Relaxed point defects in ZnCd4Te5 (I-4)

Each is one defect in a periodic cell, named by the atoms that it adds and removes. Nearby atoms may have rearranged, and its site needn't be the most stable one. Unless it was free, the lattice is the bulk crystal's, which may come from another functional.

One Te vacancy (Cd20Te24Zn5, charge +2), relaxed in r2SCAN:
49
Lattice="0 10.2165 0 -10.2165 0 0 -5.1082 5.1082 16.1853" pbc="T T T"
Zn -10.209 10.214 0.02
Te -8.248 0.973 1.493
Te -1.957 9.238 1.488
Te -4.134 3.134 1.747
Te -6.079 7.083 1.744
Zn -5.108 5.107 3.2
Cd -7.181 9.222 3.244
Cd -3.035 11.2 3.239
Cd -8.947 2.568 3.641
Cd -1.273 7.635 3.638
Te -7.033 4.188 4.781
Te -3.184 6.021 4.786
Te -5.106 10.214 4.87
Te -11.247 1.929 5.006
Te -9.189 8.281 5.004
Cd -6.115 2.084 6.512
Cd -4.099 8.128 6.515
Zn -10.214 10.213 6.545
Cd -12.284 4.089 6.558
Cd -8.148 6.12 6.554
Te -12.174 9.237 8.004
Te -8.252 11.193 8.004
Te -10.216 5.109 8.129
Te -4.146 3.154 8.204
Te -6.072 7.055 8.201
Zn -5.104 5.107 9.716
Cd -11.244 7.199 9.728
Cd -7.195 9.181 9.692
Cd -13.228 11.248 9.693
Cd -9.177 13.235 9.724
Te -7.053 4.136 11.221
Te -13.367 6.076 11.22
Te -5.105 10.218 11.288
Te -9.229 8.247 11.415
Te -11.187 12.182 11.412
Cd -12.295 4.099 12.903
Cd -8.124 6.11 12.908
Cd -4.083 8.155 12.867
Zn -10.203 10.218 12.865
Cd -6.122 12.276 12.872
Te -12.135 9.195 14.41
Te -8.277 11.233 14.42
Te -10.21 5.106 14.55
Te -6.018 7.036 14.633
Te -14.398 13.397 14.63
Cd -7.64 8.93 15.785
Cd -12.778 11.495 15.777
Cd -11.21 7.179 16.177
Cd -9.216 13.248 16.179

One Te vacancy (Cd20Te24Zn5, charge -2), relaxed in r2SCAN:
49
Lattice="0 10.2165 0 -10.2165 0 0 -5.1082 5.1082 16.1853" pbc="T T T"
Cd -1.519 3.87 0.618
Cd -8.884 6.431 0.917
Te -8.265 0.942 1.496
Te -1.973 9.304 1.5
Te -4.143 3.181 1.697
Te -6.105 7.021 1.694
Cd -9.805 3.237 2.509
Cd -10.807 7.077 2.782
Cd -3.033 1.077 3.245
Cd -7.154 9.175 3.225
Zn -5.106 5.116 3.284
Te -7.246 4.114 4.527
Te -2.947 6.104 4.548
Te -11.108 1.993 4.893
Te -5.095 10.226 4.882
Te -9.237 8.271 4.964
Cd -6.218 2.187 6.344
Cd -2.066 4.11 6.37
Cd -8.087 6.081 6.376
Cd -3.971 8.061 6.355
Zn -10.2 10.244 6.439
Te -12.16 9.265 7.984
Te -8.239 11.199 7.993
Te -4.146 3.167 8.112
Te -10.195 5.106 8.073
Te -6.023 7.046 8.123
Zn -5.086 5.101 9.696
Cd -11.223 7.191 9.709
Cd -7.172 9.163 9.691
Cd -13.241 11.273 9.708
Cd -9.199 13.239 9.734
Te -7.036 4.106 11.243
Te -13.342 6.05 11.244
Te -5.097 10.203 11.324
Te -9.255 8.28 11.453
Te -11.146 12.115 11.478
Cd -8.12 6.132 12.949
Cd -14.175 8.158 13.007
Cd -6.209 12.228 13.038
Cd -12.318 14.236 12.995
Zn -10.21 10.17 13.172
Te -10.209 5.089 14.565
Te -6.052 7.094 14.62
Te -12.278 9.417 14.658
Te -8.13 10.969 14.692
Te -14.364 13.26 14.692
Zn -5.103 5.091 16.089
Cd -11.278 7.236 16.147
Cd -9.165 13.17 16.175

One interstitial Te atom (Cd20Te26Zn5, charge -2), loosely relaxed in r2SCAN:
51
Lattice="0 10.2165 0 -10.2165 0 0 -5.1082 5.1082 16.1853" pbc="T T T"
Cd -2.069 4.114 0.047
Cd -4.026 8.124 0.008
Zn -0.004 10.195 0.007
Te -8.078 0.813 1.319
Te -10.162 5.247 1.513
Te -1.94 9.241 1.544
Te -4.121 3.14 1.716
Te -6.021 7.097 1.734
Cd -8.745 3.126 2.731
Zn -5.033 5.131 3.237
Cd -2.82 1.114 3.336
Cd -11.206 7.187 3.307
Cd -7.154 9.22 3.329
Te -10.712 2.253 4.344
Te -7.01 4.219 4.705
Te -3.126 6.048 4.793
Te -5.064 10.272 4.853
Te -9.296 8.378 4.977
Zn -10.328 10.581 6.264
Cd -8.256 6.165 6.427
Cd -6.054 2.215 6.545
Cd -4.054 8.142 6.549
Cd -2.405 4.168 6.821
Te -2.341 11.625 7.017
Te -8.276 11.184 7.885
Te -10.175 4.919 8.093
Te -6.25 7.219 8.151
Te -12.014 8.465 8.165
Te -4.587 3.422 8.597
Cd -13.064 10.767 9.587
Cd -7.322 9.279 9.699
Cd -9.199 13.089 9.7
Zn -5.488 5.396 9.849
Cd -11.217 6.67 10.035
Te -5.115 10.212 11.26
Te -7.287 4.195 11.377
Te -13.563 5.993 11.423
Te -11.243 12.085 11.401
Te -9.281 8.234 11.482
Cd -6.139 12.303 12.858
Cd -12.349 14.182 12.943
Cd -4.097 8.204 12.974
Zn -10.213 10.231 12.951
Cd -8.16 6.214 13.083
Te -10.24 5.032 14.536
Te -12.159 9.283 14.484
Te -8.235 11.169 14.453
Te -14.419 13.341 14.64
Te -6.054 7.097 14.73
Cd -11.122 7.199 16.093
Cd -13.158 11.336 16.163

One interstitial Te atom (Cd20Te26Zn5, charge -1, atomic moments summing to 0.6 μB), loosely relaxed in r2SCAN:
51
Lattice="0 10.2165 0 -10.2165 0 0 -5.1082 5.1082 16.1853" pbc="T T T"
Zn -10.207 0.036 0.004
Cd -2.074 4.089 0.021
Cd -4.072 8.172 0.018
Te -8.14 0.922 1.4
Te -10.199 5.277 1.503
Te -1.941 9.278 1.51
Te -4.131 3.15 1.71
Te -6.037 7.094 1.728
Cd -8.842 3.233 2.838
Zn -5.003 5.153 3.225
Cd -2.899 1.077 3.259
Cd -1.044 7.244 3.267
Cd -7.111 9.247 3.261
Te -10.831 2.212 4.443
Te -6.961 4.184 4.706
Te -3.057 5.96 4.793
Te -9.236 8.323 4.918
Te -4.994 10.2 4.857
Zn -9.98 10.519 6.186
Cd -8.292 6.062 6.389
Cd -4.248 7.908 6.434
Cd -5.972 2.126 6.459
Cd -2.097 3.722 6.48
Te -12.261 11.003 7.215
Te -8.113 11.244 7.92
Te -10.29 4.985 8.035
Te -6.374 7.054 8.181
Te -4.316 3.413 8.32
Te -2.893 8.497 8.784
Cd -9.182 13.196 9.65
Cd -7.179 9.266 9.7
Zn -5.286 5.286 9.808
Cd -11.129 6.937 9.84
Cd -3.125 11.458 9.82
Te -7.176 4.182 11.297
Te -13.431 5.968 11.38
Te -9.241 8.301 11.434
Te -5.191 10.312 11.426
Te -11.153 12.195 11.456
Cd -4.08 8.166 12.907
Cd -8.132 6.212 12.983
Zn -10.244 10.23 12.954
Cd -6.246 12.361 13.023
Cd -12.313 14.239 13.03
Te -12.187 9.285 14.461
Te -8.323 11.177 14.526
Te -10.191 5.112 14.553
Te -6.052 7.107 14.68
Te -14.412 13.385 14.687
Cd -11.171 7.228 16.111
Cd -13.174 11.331 16.146

Cd in place of one Te atom (Cd21Te24Zn5, charge +4), relaxed in r2SCAN:
50
Lattice="0 10.2165 0 -10.2165 0 0 -5.1082 5.1082 16.1853" pbc="T T T"
Cd -2.139 4.115 0.072
Cd -8.207 5.951 0.12
Cd -3.863 8.157 0.055
Te -1.911 9.318 1.645
Te -10.286 5.103 1.688
Te -6.066 7.115 1.742
Te -4.177 3.193 1.785
Cd -3.048 1.094 3.29
Cd -1.056 7.182 3.315
Zn -5.051 5.028 3.433
Cd -9.41 3.476 3.749
Cd -7.005 8.794 3.823
Te -3.181 6.149 4.824
Te -7.039 4.226 4.892
Te -5.061 10.316 4.961
Te -11.264 1.961 5.051
Te -9.37 8.282 5.062
Cd -2.152 4.128 6.546
Cd -6.181 2.114 6.607
Cd -8.169 6.207 6.619
Cd -4.076 8.199 6.592
Zn -10.231 10.282 6.597
Te -12.176 9.303 8.049
Te -10.276 5.155 8.115
Te -8.286 11.219 8.057
Te -4.173 3.191 8.237
Te -6.088 7.128 8.232
Cd -9.23 3.097 9.679
Zn -5.133 5.148 9.679
Cd -11.251 7.241 9.705
Cd -7.218 9.222 9.725
Cd -13.244 11.303 9.7
Te -7.084 4.188 11.203
Te -13.42 6.167 11.181
Te -5.093 10.217 11.298
Te -9.313 8.358 11.444
Te -11.171 12.206 11.408
Cd -12.377 4.124 12.668
Cd -7.927 6.341 12.713
Cd -6.395 12.179 12.701
Cd -4.12 8.145 12.903
Zn -10.228 10.317 12.946
Te -12.237 9.35 14.398
Te -10.175 5.129 14.49
Te -8.281 11.191 14.521
Te -14.44 13.307 14.6
Te -6.097 7.164 14.69
Cd -10.763 7.527 15.798
Zn -5.652 15.123 15.786
Cd -12.1 13.973 15.931

Cd in place of one Te atom (Cd21Te24Zn5, charge -2), relaxed in r2SCAN:
50
Lattice="0 10.2165 0 -10.2165 0 0 -5.1082 5.1082 16.1853" pbc="T T T"
Cd -4.267 8.163 0.04
Cd -1.95 4.116 0.054
Cd -8.154 6.166 0.08
Cd -6.518 2.552 0.433
Cd -8.348 0.591 0.99
Te -2.012 9.161 1.473
Te -4.05 3.255 1.748
Te -10.02 4.847 1.728
Te -6.227 7.265 1.868
Cd -8.153 2.423 3.063
Cd -11.143 7.059 3.086
Cd -2.908 1.061 3.226
Zn -5.034 5.268 3.208
Cd -7.565 9.77 3.48
Te -10.923 1.984 4.756
Te -6.887 4.23 4.844
Te -3.053 6.099 4.763
Te -5.007 10.203 4.85
Te -9.338 8.168 5.03
Cd -2.017 3.946 6.32
Zn -10.275 10.241 6.397
Cd -6.008 2.073 6.472
Cd -8.158 6.107 6.516
Cd -4.011 8.137 6.473
Te -8.235 11.166 7.918
Te -12.155 9.299 8.038
Te -10.269 5.082 8.082
Te -4.059 3.174 8.21
Te -6.037 7.038 8.166
Cd -7.242 9.141 9.636
Cd -9.172 13.215 9.64
Zn -5.103 5.1 9.736
Cd -11.28 7.179 9.707
Cd -13.23 11.272 9.774
Te -7.119 4.164 11.22
Te -5.143 10.12 11.25
Te -13.377 6.066 11.275
Te -9.284 8.263 11.403
Te -11.139 12.236 11.43
Cd -6.282 12.174 12.809
Zn -10.21 10.248 12.939
Cd -8.328 6.089 13.015
Cd -4.133 8.11 13.019
Cd -12.282 14.312 13.052
Te -12.201 9.366 14.39
Te -8.305 11.186 14.53
Te -14.465 13.15 14.455
Te -6.187 7.009 14.623
Te -10.401 5.287 14.774
Zn -5.23 15.068 15.961

Cd in place of one Te atom (Cd21Te24Zn5, charge -4), relaxed in r2SCAN:
50
Lattice="0 10.2165 0 -10.2165 0 0 -5.1082 5.1082 16.1853" pbc="T T T"
Cd -6.167 2.149 0.058
Cd -4.151 8.116 0.119
Cd -9.051 5.607 0.783
Te -8.215 0.747 1.487
Te -2.005 9.371 1.499
Te -4.068 3.247 1.619
Te -6.171 6.918 1.666
Cd -1.121 4.548 2.472
Cd -8.793 3.396 2.552
Cd -10.542 7.239 2.617
Cd -2.974 1.195 3.219
Zn -4.993 5.142 3.25
Cd -7.106 9.034 3.251
Te -2.991 6.165 4.691
Te -6.962 4.136 4.782
Te -5.048 10.237 4.844
Te -11.01 1.984 4.889
Te -9.217 8.321 5.05
Cd -2.069 4.052 6.32
Cd -8.107 6.126 6.418
Cd -4.076 8.063 6.417
Cd -6.124 2.07 6.467
Zn -10.258 10.275 6.494
Te -12.207 9.257 8.023
Te -8.249 11.189 8.043
Te -10.221 5.095 8.058
Te -4.104 3.175 8.171
Te -6.083 7.09 8.209
Zn -5.091 5.127 9.693
Cd -11.251 7.172 9.686
Cd -13.28 11.255 9.732
Cd -9.226 13.243 9.722
Cd -7.205 9.182 9.771
Te -7.06 4.142 11.185
Te -13.354 6.049 11.233
Te -9.293 8.243 11.442
Te -5.124 10.223 11.382
Te -11.234 12.197 11.429
Cd -8.159 6.093 12.967
Cd -14.221 8.113 13.01
Zn -10.362 10.166 12.998
Cd -6.171 12.36 13.018
Cd -12.411 14.267 13.076
Te -8.395 11.262 14.383
Te -10.253 5.117 14.588
Te -6.079 7.023 14.585
Te -12.275 9.362 14.585
Te -14.363 13.193 14.759
Cd -6.388 9.717 15.864
Zn -5.12 15.259 16.087

Cd in place of one Te atom (Cd21Te24Zn5, charge +3, atomic moments summing to 0.5 μB), relaxed in r2SCAN:
50
Lattice="0 10.2165 0 -10.2165 0 0 -5.1082 5.1082 16.1853" pbc="T T T"
Cd -2.13 4.09 0.042
Cd -8.141 6.034 0.034
Cd -3.98 8.084 0.005
Cd -7.363 9.679 0.474
Te -10.241 5.107 1.614
Te -1.975 9.264 1.596
Te -6.053 7.047 1.682
Te -4.164 3.202 1.789
Cd -3.04 1.07 3.267
Cd -1.038 7.165 3.271
Zn -5.095 5.134 3.354
Cd -7.095 8.993 3.488
Cd -9.397 3.498 3.697
Te -3.149 6.101 4.801
Te -7.016 4.2 4.87
Te -5.097 10.269 4.881
Te -11.236 1.95 5.014
Te -9.306 8.292 4.97
Cd -2.133 4.096 6.549
Cd -4.082 8.158 6.518
Zn -10.21 10.247 6.547
Cd -8.131 6.214 6.563
Cd -6.162 12.286 6.568
Te -12.182 9.284 7.999
Te -8.278 11.195 8.044
Te -10.231 5.139 8.09
Te -4.179 3.166 8.231
Te -6.071 7.123 8.229
Cd -9.196 3.076 9.697
Zn -5.14 5.132 9.701
Cd -11.254 7.223 9.679
Cd -7.201 9.215 9.75
Cd -13.234 11.27 9.702
Te -13.385 6.102 11.182
Te -7.08 4.176 11.254
Te -5.086 10.235 11.334
Te -9.299 8.298 11.43
Te -11.164 12.189 11.405
Cd -12.32 4.101 12.775
Cd -8.109 6.224 12.863
Cd -4.108 8.107 12.875
Zn -10.217 10.266 12.924
Cd -6.214 12.267 12.856
Te -12.222 9.288 14.395
Te -8.247 11.162 14.472
Te -10.264 5.055 14.579
Te -6.095 7.12 14.664
Te -14.301 13.356 14.669
Zn -5.605 15.115 15.831
Cd -10.868 7.445 15.91

Cd in place of one Te atom (Cd21Te24Zn5, charge -3, atomic moments summing to 0.5 μB), relaxed in r2SCAN:
50
Lattice="0 10.2165 0 -10.2165 0 0 -5.1082 5.1082 16.1853" pbc="T T T"
Cd -6.084 2.207 0.077
Cd -4.158 8.061 0.107
Cd -9.082 5.946 0.576
Te -8.221 0.896 1.512
Te -2.023 9.4 1.484
Te -3.948 3.327 1.605
Te -6.25 6.916 1.66
Cd -1.024 4.756 2.324
Cd -10.455 7.414 2.636
Cd -9.252 3.1 3.068
Cd -3.018 1.206 3.207
Zn -5.053 5.115 3.229
Cd -7.128 9.101 3.218
Te -3 6.114 4.616
Te -7.037 4.086 4.725
Te -5.055 10.216 4.827
Te -11.134 1.861 5.043
Te -9.18 8.326 5.077
Cd -2.114 4.074 6.347
Cd -6.148 2.047 6.447
Cd -8.097 6.089 6.418
Cd -4.035 8.036 6.369
Zn -10.245 10.188 6.605
Te -10.222 5.076 8.039
Te -12.229 9.206 8.058
Te -8.235 11.167 8.067
Te -4.14 3.149 8.167
Te -6.053 7.069 8.169
Zn -5.102 5.111 9.687
Cd -11.224 7.136 9.698
Cd -13.278 11.249 9.735
Cd -9.228 13.235 9.716
Cd -7.172 9.144 9.768
Te -7.077 4.142 11.184
Te -13.34 6.022 11.215
Te -9.285 8.243 11.445
Te -5.111 10.214 11.392
Te -11.215 12.173 11.435
Cd -8.2 6.079 12.957
Cd -14.154 8.103 12.975
Zn -10.32 10.17 13.022
Cd -6.185 12.358 13
Cd -12.336 14.273 13.035
Te -8.331 11.197 14.436
Te -6.046 6.99 14.509
Te -10.251 5.113 14.634
Te -12.26 9.377 14.606
Te -14.369 13.307 14.7
Cd -6.186 9.604 15.715
Zn -5.111 5.107 16.121

Zn in place of one Te atom (Cd20Te24Zn6, charge -4), relaxed in r2SCAN:
50
Lattice="0 10.2165 0 -10.2165 0 0 -5.1082 5.1082 16.1853" pbc="T T T"
Cd -2.038 4.073 0.049
Cd -6.542 1.756 0.788
Te -2.103 9.261 1.444
Zn -8.779 0.758 1.583
Te -4.093 3.12 1.746
Te -10.22 5.165 1.677
Te -6.095 6.962 1.767
Cd -6.957 9.641 2.753
Cd -8.718 2.884 2.92
Cd -11.184 7.339 3.178
Cd -2.887 1.072 3.296
Zn -4.993 5.084 3.261
Te -6.983 4.257 4.845
Te -3.055 6.118 4.78
Te -9.089 8.405 4.788
Te -10.989 2.058 4.89
Te -5.007 10.229 4.9
Zn -10.18 10.226 6.339
Cd -6.113 2.102 6.437
Cd -2.077 3.988 6.427
Cd -8.208 6.292 6.399
Cd -4.052 8.133 6.495
Te -12.103 9.277 7.976
Te -8.249 11.17 7.982
Te -10.219 5.131 8.073
Te -4.144 3.172 8.223
Te -6.08 7.067 8.198
Zn -5.116 5.117 9.741
Cd -11.258 7.189 9.707
Cd -7.233 9.165 9.722
Cd -13.226 11.245 9.698
Cd -9.222 13.237 9.681
Te -7.083 4.112 11.217
Te -13.37 6.082 11.267
Te -5.088 10.14 11.3
Te -9.306 8.267 11.442
Te -11.192 12.166 11.442
Cd -6.174 12.212 12.914
Cd -8.311 6.03 12.967
Zn -10.351 10.17 13.048
Cd -12.298 14.285 13.019
Cd -14.257 8.139 13.078
Te -8.304 11.146 14.475
Te -6.204 7.062 14.553
Te -12.125 9.077 14.646
Te -14.428 13.29 14.591
Te -10.354 5.204 14.686
Zn -5.117 5.144 16.143
Cd -13.258 11.195 16.175
Cd -9.343 13.22 16.179

Zn in place of one Te atom (Cd20Te24Zn6, charge -3, atomic moments summing to 0.5 μB), relaxed in r2SCAN:
50
Lattice="0 10.2165 0 -10.2165 0 0 -5.1082 5.1082 16.1853" pbc="T T T"
Zn -0.125 10.173 0.095
Cd -6.443 1.814 0.979
Te -2.187 9.217 1.499
Zn -8.729 0.746 1.555
Te -10.279 5.229 1.61
Te -6.093 6.893 1.724
Te -4.024 3.138 1.8
Cd -8.72 3.037 2.7
Cd -6.903 9.519 2.655
Cd -11.202 7.338 3.244
Zn -4.995 5.075 3.307
Cd -2.885 11.271 3.361
Te -10.917 2.055 4.829
Te -7.016 4.218 4.807
Te -3.063 6.111 4.817
Te -9.072 8.408 4.782
Te -5.052 10.213 4.88
Zn -10.156 10.242 6.343
Cd -6.122 2.093 6.439
Cd -12.235 3.973 6.407
Cd -8.164 6.278 6.376
Cd -4.051 8.163 6.508
Te -12.096 9.3 7.97
Te -8.242 11.176 8.006
Te -10.193 5.134 8.058
Te -4.124 3.169 8.189
Te -6.081 7.08 8.195
Zn -5.126 5.109 9.722
Cd -11.268 7.185 9.685
Cd -7.22 9.17 9.744
Cd -13.232 11.253 9.706
Cd -9.216 13.245 9.699
Te -7.099 4.145 11.241
Te -13.378 6.073 11.247
Te -5.081 10.153 11.325
Te -9.307 8.245 11.433
Te -11.204 12.185 11.458
Cd -6.164 12.243 12.915
Cd -8.318 6.062 13.026
Zn -10.356 10.15 13.015
Cd -12.316 14.31 13.035
Cd -14.265 8.116 13.072
Te -8.314 11.148 14.432
Te -6.176 7.019 14.609
Te -12.125 9.062 14.634
Te -14.446 13.334 14.625
Te -10.391 5.23 14.737
Cd -13.276 11.189 16.112
Cd -9.374 13.196 16.127
Cd -7.169 9.179 16.168

One interstitial Cd atom (Cd41Te50Zn10, charge +2), relaxed in r2SCAN:
101
Lattice="-10.2165 10.2165 6.4741 5.1082 15.3247 3.2371 -10.2165 0 -12.9482" pbc="T T T"
Cd -9.028 3.134 -9.879
Cd -11.241 7.224 -9.713
Cd -7.201 9.189 -9.717
Te -7.055 4.158 -8.172
Te -13.383 6.104 -8.213
Te -7.045 14.321 -8.215
Te -5.116 10.201 -8.098
Te -9.254 8.262 -7.998
Te -11.155 12.155 -8
Cd -12.479 14.189 -6.614
Cd -8.12 16.353 -6.633
Cd -6.123 2.084 -6.471
Cd -8.126 6.167 -6.47
Cd -4.104 8.137 -6.47
Cd -14.289 8.154 -6.471
Zn -10.223 10.188 -6.467
Cd -16.358 12.295 -6.491
Cd -6.123 12.28 -6.484
Te -12.177 9.26 -4.95
Te -8.236 11.136 -4.978
Te -18.48 11.157 -4.965
Te -12.182 19.5 -4.973
Te -10.236 15.287 -4.89
Te -10.187 5.129 -4.821
Te -4.14 13.351 -4.77
Te -16.294 17.293 -4.765
Te -6.03 17.307 -4.792
Te -4.155 3.153 -4.747
Te -6.07 7.061 -4.747
Te -14.381 13.358 -4.738
Zn -15.344 15.345 -3.26
Cd -3.031 1.032 -3.232
Zn -5.111 5.109 -3.228
Cd -11.256 7.22 -3.228
Cd -7.209 9.159 -3.222
Cd -13.244 11.234 -3.23
Cd -3.023 11.262 -3.204
Cd -9.209 13.092 -3.237
Zn -5.016 15.296 -3.237
Cd -8.243 16.416 -3.19
Cd -11.402 17.446 -3.248
Cd -7.141 19.564 -3.231
Cd -13.266 21.466 -3.228
Te -7.062 4.158 -1.707
Te -3.16 6.076 -1.717
Te -7.032 14.308 -1.671
Te -13.402 16.266 -1.692
Te -3.138 16.298 -1.703
Te -15.326 10.221 -1.615
Te -5.119 10.208 -1.625
Te -0.972 1.954 -1.516
Te -9.265 8.256 -1.512
Te -11.195 12.158 -1.499
Te -0.965 12.18 -1.515
Te -9.267 18.495 -1.5
Te -11.189 22.407 -1.538
Cd -2.091 4.079 -0.024
Cd -8.136 6.142 0.007
Cd -4.073 8.125 0.006
Zn -10.23 10.191 0.013
Zn -0.005 10.229 0.004
Cd -12.319 14.275 0.015
Cd -2.071 14.296 0.004
Cd -4.054 18.357 0.011
Cd -12.292 24.529 0.016
Zn -10.313 20.607 0.146
Cd -6.073 12.114 0.185
Cd -8.124 16.348 0.171
Te -12.183 9.258 1.531
Te -1.961 9.263 1.514
Te 1.954 11.172 1.515
Te -12.2 19.461 1.541
Te -8.255 21.408 1.538
Te -0.027 5.152 1.585
Te -8.305 11.163 1.565
Te -10.252 15.312 1.645
Te -0.001 15.323 1.622
Te -6.074 7.075 1.712
Te -4.128 13.391 1.738
Te -6.035 17.315 1.75
Zn -5.117 5.131 3.223
Cd -3.023 11.229 3.241
Cd 1.031 13.231 3.205
Cd -1.023 17.413 3.212
Cd -7.198 9.164 3.259
Cd -9.19 13.246 3.272
Zn -5.115 15.331 3.261
Cd -11.247 17.416 3.267
Cd -7.202 19.423 3.269
Cd -9.199 23.479 3.258
Te -7.065 14.37 4.769
Te -3.15 16.319 4.753
Te -5.112 10.217 4.852
Te 0.95 18.505 4.939
Te -5.108 20.444 4.856
Te -9.262 18.494 4.957
Zn -10.219 10.211 6.446
Cd -8.124 16.381 6.457
Cd -4.1 18.366 6.473
Cd -6.152 22.517 6.471
Te -4.158 23.573 8.188

One interstitial Zn atom (Cd40Te50Zn11, charge +2), relaxed in r2SCAN:
101
Lattice="-10.2165 10.2165 6.4741 5.1082 15.3247 3.2371 -10.2165 0 -12.9482" pbc="T T T"
Te -10.232 5.087 -11.324
Cd -11.098 7.273 -9.81
Cd -9.169 3.024 -9.71
Cd -7.214 9.195 -9.723
Te -7.07 4.136 -8.185
Te -13.397 6.04 -8.157
Te -7.064 14.356 -8.204
Te -5.146 10.189 -8.062
Te -9.246 8.262 -7.964
Te -11.167 12.171 -8.004
Cd -6.139 2.084 -6.472
Cd -8.109 6.131 -6.471
Cd -14.231 8.291 -6.484
Zn -10.203 10.244 -6.471
Cd -16.35 12.318 -6.479
Cd -6.166 12.307 -6.479
Cd -12.309 14.258 -6.475
Cd -8.126 16.339 -6.495
Cd -4.091 8.118 -6.45
Te -18.483 11.187 -4.985
Te -12.134 9.276 -4.923
Te -8.255 11.173 -4.946
Te -10.199 15.282 -4.887
Te -12.157 19.485 -4.912
Te -4.155 3.143 -4.757
Te -10.184 5.126 -4.823
Te -4.161 13.336 -4.756
Te -14.367 13.362 -4.76
Te -6.051 17.237 -4.788
Te -6.074 7.058 -4.744
Te -16.305 17.266 -4.729
Cd -3.031 1.029 -3.236
Zn -5.109 5.097 -3.234
Cd -11.236 7.204 -3.216
Cd -7.195 9.18 -3.232
Cd -3.02 11.241 -3.205
Cd -13.238 11.27 -3.228
Cd -9.197 13.212 -3.229
Zn -15.339 15.289 -3.234
Zn -5.083 15.317 -3.225
Cd -11.309 17.239 -3.24
Cd -7.036 19.341 -3.227
Zn -10.218 20.424 -3.247
Cd -13.404 21.519 -3.231
Te -7.059 4.143 -1.716
Te -3.153 6.065 -1.725
Te -7.057 14.346 -1.743
Te -13.413 16.26 -1.685
Te -3.142 16.283 -1.72
Te -15.309 10.202 -1.624
Te -5.117 10.217 -1.62
Te -9.282 18.497 -1.554
Te -11.151 22.363 -1.565
Te -0.965 1.969 -1.534
Te -9.253 8.267 -1.513
Te -11.181 12.168 -1.513
Te -0.965 12.18 -1.518
Zn -0.027 0.02 -0.011
Cd -2.092 4.078 -0.021
Cd -8.124 6.139 -0.024
Cd -4.076 8.13 -0.03
Zn -10.219 10.218 0.008
Zn -0.003 10.226 -0.015
Cd -6.134 12.292 0.005
Cd -12.313 14.265 0.011
Cd -2.086 14.296 0.004
Cd -4.049 18.336 -0.002
Cd -8.049 16.206 0.097
Zn -10.219 20.435 0.12
Cd -12.379 24.657 0.096
Te -12.174 9.259 1.52
Te -1.978 9.271 1.51
Te -8.264 11.188 1.514
Te 1.948 11.172 1.515
Te -12.19 19.463 1.538
Te -8.242 21.4 1.543
Te -10.233 15.336 1.609
Te 0.001 15.313 1.611
Te -6.071 7.079 1.7
Te -4.151 13.374 1.71
Te -6.048 17.304 1.73
Zn -5.122 5.093 3.119
Cd -7.201 9.196 3.215
Cd -3.01 11.275 3.233
Cd -9.185 13.24 3.231
Cd 1.033 13.237 3.223
Zn -5.116 15.305 3.244
Cd -1.024 17.398 3.205
Cd -11.24 17.408 3.257
Cd -7.192 19.401 3.265
Cd -9.187 23.459 3.261
Te -3.128 16.26 4.747
Te -5.123 10.248 4.819
Te -7.075 14.367 4.761
Te 0.965 18.453 4.936
Te -5.085 20.452 4.865
Te -9.252 18.476 4.963
Cd -4.233 18.253 6.371
Cd -8.142 16.35 6.472
Cd -6.167 22.524 6.469
Te -4.167 23.623 8.161

Te in place of one Cd atom (Cd39Te51Zn10, charge +2), relaxed in r2SCAN:
100
Lattice="-10.2165 10.2165 6.4741 5.1082 15.3247 3.2371 -10.2165 0 -12.9482" pbc="T T T"
Cd -11.237 7.198 -9.711
Cd -7.2 9.2 -9.707
Cd -9.212 3.106 -9.647
Te -7.055 4.15 -8.17
Te -13.37 6.07 -8.208
Te -7.065 14.363 -8.182
Te -5.111 10.205 -8.095
Te -9.249 8.25 -8.001
Te -11.149 12.162 -8.001
Cd -12.199 14.343 -6.559
Cd -8.136 6.149 -6.453
Cd -4.081 8.132 -6.471
Zn -10.187 10.201 -6.479
Te -16.357 12.279 -6.481
Cd -6.141 12.283 -6.484
Cd -8.139 16.362 -6.477
Cd -6.139 2.089 -6.445
Cd -14.251 8.046 -6.401
Te -12.153 9.249 -4.961
Te -8.256 11.174 -4.958
Te -12.17 19.469 -4.957
Te -10.219 5.101 -4.859
Te -18.587 11.101 -4.867
Te -4.146 3.158 -4.752
Te -6.069 7.07 -4.764
Te -4.17 13.363 -4.751
Te -10.205 15.327 -4.841
Te -16.272 17.302 -4.763
Te -6.076 17.275 -4.762
Te -14.237 13.434 -4.692
Cd -3.044 1.022 -3.252
Zn -5.118 5.12 -3.249
Cd -11.24 7.173 -3.235
Cd -7.196 9.179 -3.243
Cd -13.201 11.161 -3.179
Cd -3.023 11.239 -3.241
Cd -9.17 13.229 -3.244
Zn -5.102 15.334 -3.223
Zn -15.361 15.402 -3.18
Cd -11.239 17.422 -3.238
Cd -7.191 19.407 -3.235
Cd -13.254 21.433 -3.237
Te -7.064 4.157 -1.724
Te -3.16 6.07 -1.726
Te -7.065 14.37 -1.725
Te -13.353 16.283 -1.716
Te -3.154 16.292 -1.711
Te -15.324 10.224 -1.597
Te -5.112 10.214 -1.636
Te -0.986 1.964 -1.526
Te -9.256 8.256 -1.533
Te -11.169 12.188 -1.52
Te -0.966 12.174 -1.533
Te -9.251 18.479 -1.526
Te -11.189 22.36 -1.524
Cd -2.119 4.088 -0.007
Cd -8.136 6.141 -0.012
Cd -4.081 8.137 -0.029
Zn -10.235 10.195 -0.024
Zn -0.004 10.232 -0.01
Cd -6.132 12.3 -0.042
Cd -12.305 14.291 0.017
Cd -2.066 14.301 -0.019
Cd -8.129 16.36 -0.018
Cd -4.071 18.355 0
Zn -10.212 20.413 0.018
Cd -12.257 24.411 0.085
Te -1.959 9.241 1.509
Te -12.173 9.257 1.517
Te -8.26 11.177 1.477
Te 1.952 11.172 1.514
Te -12.175 19.466 1.517
Te -8.262 21.397 1.516
Te -0.019 5.102 1.605
Te -10.209 15.341 1.614
Te -0.002 15.323 1.617
Te -6.057 7.062 1.705
Te -4.148 13.37 1.686
Te -6.081 17.286 1.714
Cd -7.312 9.129 3.151
Cd -2.926 11.309 3.16
Cd -9.281 13.184 3.158
Cd 1.048 13.243 3.211
Zn 5.026 15.284 3.152
Zn -5.013 15.363 3.172
Cd -11.262 17.414 3.235
Cd -1.017 17.426 3.207
Cd -7.192 19.418 3.235
Cd -9.178 23.444 3.243
Te -7.104 14.447 4.664
Te -3.139 16.313 4.749
Te -5.086 10.136 4.773
Te -5.107 20.437 4.844
Te -9.261 18.483 4.939
Te 0.955 18.475 4.951
Cd -8.163 16.433 6.538
Cd -4.071 18.377 6.464
Zn -0.01 20.421 6.467
Cd -6.164 22.505 6.45
Te -4.166 23.555 8.185
